Relaxed surfaces of Tl2Cu2SiSe4 (Ibam)

Miller indices refer to the conventional cell with roughly a = 5.6 Å, b = 11.2 Å, c = 13.2 Å. A slab's termination, or an adsorbate's site, needn't be the most stable one. Unless it was free, the lattice is the bulk crystal's, which may come from another functional.

A (110) slab (12 Cu, 24 Se, 6 Si and 12 Tl atoms), relaxed in r2SCAN+rVV10:
54
Lattice="9.2426 0 0 -0.7061 9.2156 0 0 0 27.8995" pbc="T T F"
Tl 8.052 8.692 7.136
Se 5.331 2.761 7.256
Se 2.346 5.526 7.256
Tl 5.406 5.836 8.273
Cu 4.576 0.793 8.358
Se 8.945 2.447 8.354
Cu 0.441 4.623 8.358
Se 1.757 9.106 8.354
Si 6.742 2.302 8.954
Si 1.78 6.899 8.954
Se 6.605 0.055 9.51
Tl 2.971 3.207 9.508
Se -0.45 6.59 9.51
Cu 8.521 4.457 10.59
Cu 3.793 8.836 10.59
Se 6.198 3.73 10.671
Se 3.246 6.465 10.671
Tl 0.506 0.546 10.868
Tl 6.492 7.008 12.082
Se 3.661 1.076 12.283
Se 0.793 3.732 12.283
Cu 7.527 3.185 12.64
Cu 2.601 7.748 12.64
Tl 3.969 4.285 13.236
Se 7.349 0.899 13.401
Se 0.335 7.396 13.401
Si 5.149 0.599 13.95
Si 0.204 5.18 13.95
Se 7.246 4.88 14.499
Se 4.312 7.598 14.499
Tl 1.383 1.494 14.663
Cu 7.069 2.594 15.26
Cu 2.046 7.246 15.26
Se 4.559 2.046 15.616
Se 1.692 4.702 15.616
Tl 7.397 7.986 15.818
Tl 4.847 5.233 17.031
Se 8.397 2.049 17.228
Se 1.401 8.529 17.228
Cu 6.075 1.321 17.31
Cu 0.854 6.158 17.31
Tl 2.382 2.571 18.392
Se 7.99 5.724 18.389
Se 5.097 8.404 18.389
Si 7.853 3.477 18.946
Si 2.866 8.096 18.946
Cu 4.912 1.155 19.542
Se 5.65 3.331 19.546
Cu 0.777 4.986 19.542
Se 2.89 5.888 19.546
Tl 8.484 9.158 19.627
Se 3.007 0.253 20.643
Se 0.022 3.017 20.643
Tl 5.838 6.302 20.763

A (112) slab (12 Cu, 24 Se, 6 Si and 12 Tl atoms), relaxed in r2SCAN+rVV10:
54
Lattice="9.2426 0 0 3.8898 11.3643 0 0 0 26.6996" pbc="T T F"
Se 3.039 0.332 7.178
Tl 5.096 2.504 7.927
Se 2.102 4.32 7.969
Cu 2.162 2.08 8.489
Se 7.7 5.088 8.726
Se 10.404 7.681 8.87
Tl 4.181 6.418 9.104
Cu 7.991 7.41 9.194
Si 9.868 5.485 9.284
Si 7.167 11.12 9.336
Se 6.429 8.992 9.783
Se 5.479 0.048 9.919
Tl 12.589 10.192 9.873
Cu 2.536 3.374 10.544
Cu 9.382 9.022 10.556
Se 1.844 1.006 10.68
Tl 7.921 2.532 10.707
Se 4.828 3.829 11.124
Se 10.049 4.845 11.497
Tl 7.021 6.194 11.856
Se 3.748 7.626 12.136
Cu 3.053 5.318 12.246
Cu 9.652 11.045 12.278
Se 9.298 8.569 12.905
Tl 6.07 9.864 12.877
Se 12.107 10.993 12.939
Si 4.985 3.171 13.311
Si 11.511 8.839 13.388
Se 4.389 1.016 13.76
Tl 1.184 2.146 13.822
Se 7.198 3.441 13.794
Cu 6.844 0.965 14.421
Cu 4.2 6.692 14.454
Se 3.505 4.384 14.564
Tl 9.474 5.816 14.844
Se 6.447 7.165 15.203
Se 11.668 8.181 15.575
Tl 8.575 9.478 15.992
Se 5.409 11.004 16.02
Cu 7.114 2.988 16.144
Cu 4.717 8.636 16.156
Se 7.127 0.597 16.78
Tl 3.907 1.818 16.826
Se 10.067 3.017 16.917
Si 9.329 0.889 17.364
Si 6.628 6.524 17.415
Cu 8.505 4.6 17.505
Tl 3.072 5.592 17.595
Se 6.091 4.329 17.829
Se 8.796 6.922 17.974
Cu 5.092 9.93 18.21
Se 5.151 7.689 18.731
Tl 11.4 9.506 18.773
Se 0.325 0.313 19.522

A (101) slab (12 Cu, 24 Se, 6 Si and 12 Tl atoms), relaxed in r2SCAN+rVV10 with the first 22 atoms held:
54
Lattice="9.2426 0 0 -2.298 8.9524 0 0 0 30.314" pbc="T T F"
Se 4.581 5.286 11.997
Se 1.033 0.869 12.237
Se 5.026 1.601 13.041
Se -0.82 6.136 13.281
Cu 2.763 1.713 13.898
Tl 8.118 2.672 13.918
Cu 5.973 5.851 13.898
Tl 2.361 7.139 13.878
Si -1.403 8.258 13.898
Se 5.64 8.294 14.515
Se 2.092 3.877 14.755
Se 0.077 8.78 15.559
Se 5.772 4.363 15.799
Tl 5.591 1.032 16.396
Cu 1.704 1.992 16.416
Si 3.572 4.399 16.416
Tl -0.192 5.518 16.436
Cu 5.439 6.806 16.416
Se 2.989 6.521 17.033
Se 8.684 2.104 17.273
Se 3.434 2.836 18.077
Se 6.83 7.371 18.317
Se 0.519 8.538 7.144
Se 0.796 4.856 8.135
Tl 3.841 5.859 8.736
Si 0.215 6.972 8.732
Tl 0.743 1.228 8.787
Cu 3.697 0.531 9.119
Se 7.218 6.99 9.341
Cu -1.133 4.722 9.53
Se 3.764 2.765 9.637
Se 1.663 7.487 10.509
Se 7.359 2.934 10.757
Tl 1.376 4.257 11.324
Tl 4.9 8.681 11.33
Si 5.176 3.164 11.378
Cu 6.912 5.882 11.432
Cu 3.326 0.583 11.594
Cu 1.141 3.122 18.72
Si 8.533 0.54 18.936
Cu 4.5 6.775 18.882
Tl 6.511 3.976 18.984
Tl 0.793 8.4 18.99
Se 6.35 0.771 19.557
Se 0.506 5.17 19.805
Se 0.703 0.94 20.677
Cu 3.302 7.935 20.784
Se 4.193 5.667 20.973
Cu 0.77 3.174 21.195
Tl 3.724 2.477 21.527
Si 1.954 5.685 21.582
Tl -1.672 6.798 21.578
Se 1.373 7.801 22.179
Se 1.65 4.119 23.17

A (110) slab (20 Cu, 40 Se, 10 Si and 20 Tl atoms), relaxed in r2SCAN+rVV10 with the first 34 atoms held:
90
Lattice="9.2426 0 0 -0.7061 9.2156 0 0 0 37.685" pbc="T T F"
Se 7.232 4.886 14.486
Se 4.32 7.584 14.486
Tl 1.4 1.512 14.578
Cu 7.031 2.601 15.265
Cu 2.057 7.209 15.265
Se 4.581 2.025 15.626
Se 1.669 4.723 15.626
Tl 7.412 8.002 15.807
Tl 4.885 5.274 16.985
Se 8.422 2.035 17.166
Se 1.385 8.553 17.166
Cu 5.973 1.459 17.527
Cu 0.998 6.067 17.527
Tl 2.361 2.548 18.214
Se 7.978 5.692 18.306
Se 5.066 8.389 18.306
Si 7.84 3.475 18.843
Si 2.866 8.082 18.843
Se 5.64 3.168 19.379
Se 2.728 5.865 19.379
Tl 8.345 9.009 19.471
Cu 5.439 0.883 20.158
Cu 0.465 5.491 20.158
Se 2.989 0.307 20.519
Se 0.077 3.004 20.519
Tl 5.82 6.283 20.7
Tl 3.293 3.555 21.878
Se 6.83 0.316 22.059
Se -0.206 6.835 22.059
Cu 8.649 4.348 22.42
Cu 3.675 8.956 22.42
Tl 0.769 0.83 23.107
Se 6.386 3.973 23.199
Se 3.474 6.671 23.199
Tl 8.057 8.698 7.136
Se 5.338 2.765 7.254
Se 2.349 5.534 7.254
Tl 5.408 5.838 8.281
Cu 4.58 0.797 8.356
Se 8.949 2.452 8.36
Cu 0.445 4.628 8.356
Se 1.761 9.11 8.36
Si 6.745 2.303 8.956
Si 1.781 6.901 8.956
Se 6.61 0.056 9.508
Tl 2.975 3.212 9.502
Se -0.449 6.595 9.508
Cu 8.515 4.457 10.579
Cu 3.793 8.831 10.579
Se 6.195 3.728 10.674
Se 3.243 6.462 10.674
Tl 0.507 0.547 10.869
Tl 6.491 7.007 12.072
Se 3.683 1.075 12.278
Se 0.791 3.754 12.278
Cu 7.527 3.184 12.641
Cu 2.6 7.749 12.641
Tl 3.962 4.277 13.265
Se 7.359 0.895 13.401
Se 0.33 7.405 13.401
Si 5.161 0.586 13.953
Si 0.19 5.191 13.953
Si 6.25 1.755 23.732
Si 1.273 6.366 23.732
Se 4.053 1.446 24.284
Se 1.133 4.152 24.284
Tl 6.744 7.28 24.42
Cu 8.105 3.808 25.044
Cu 3.178 8.373 25.044
Se 7.729 1.266 25.407
Se 0.672 7.803 25.407
Tl 4.215 4.55 25.613
Tl 1.662 1.794 26.816
Se 7.462 5.095 27.011
Se 4.51 7.829 27.011
Cu 6.912 2.726 27.106
Cu 2.19 7.1 27.106
Se 4.801 2.286 28.177
Se 1.912 4.962 28.177
Tl 7.73 8.345 28.183
Si 4.667 0.038 28.729
Si -0.318 4.656 28.729
Cu 6.831 1.545 29.329
Se 8.944 2.447 29.325
Cu 1.018 6.929 29.329
Se 1.757 9.105 29.325
Tl 5.297 5.719 29.404
Se 8.357 6.023 30.431
Se 5.367 8.792 30.431
Tl 2.649 2.859 30.549
